Relaxed surfaces of W4Se11In3 (P321)

Miller indices refer to the conventional cell with roughly a = 6.7 Å, c = 22.2 Å. A slab's termination, or an adsorbate's site, needn't be the most stable one. Unless it was free, the lattice is the bulk crystal's, which may come from another functional.

A (0001) slab (6 In, 22 Se and 8 W atoms), relaxed in r2SCAN+rVV10:
36
Lattice="6.6737 0 0 -3.3369 5.7796 0 0 0 33.8333" pbc="T T F"
Se 1.666 0.967 7.37
Se 5.004 0.96 7.37
Se 0 3.853 7.37
Se 3.341 3.854 7.37
W -0.005 1.928 9.023
W 3.337 1.927 9.021
W -1.665 4.82 9.023
W 1.67 4.811 9.023
Se 1.664 0.971 10.672
Se 5.001 0.955 10.672
Se 0 3.853 10.681
Se 3.346 3.853 10.672
Se -1.11 1.931 14.166
Se 2.22 3.853 14.166
Se -1.11 5.776 14.166
In 4.45 0 15.528
In 1.112 1.925 15.528
In -2.226 3.854 15.528
In 4.45 0 18.305
In 1.111 1.926 18.305
In -2.225 3.854 18.305
Se 2.227 0.004 19.668
Se 5.557 1.927 19.668
Se 2.227 3.849 19.668
Se 0.009 1.926 23.161
Se 3.337 1.927 23.153
Se -1.673 4.808 23.161
Se 1.664 4.825 23.161
W 1.672 0.96 24.81
W 5.007 0.968 24.81
W 0 3.853 24.812
W 3.332 3.852 24.81
Se 0.004 1.926 26.463
Se 3.337 1.927 26.463
Se -1.671 4.813 26.463
Se 1.667 4.82 26.463
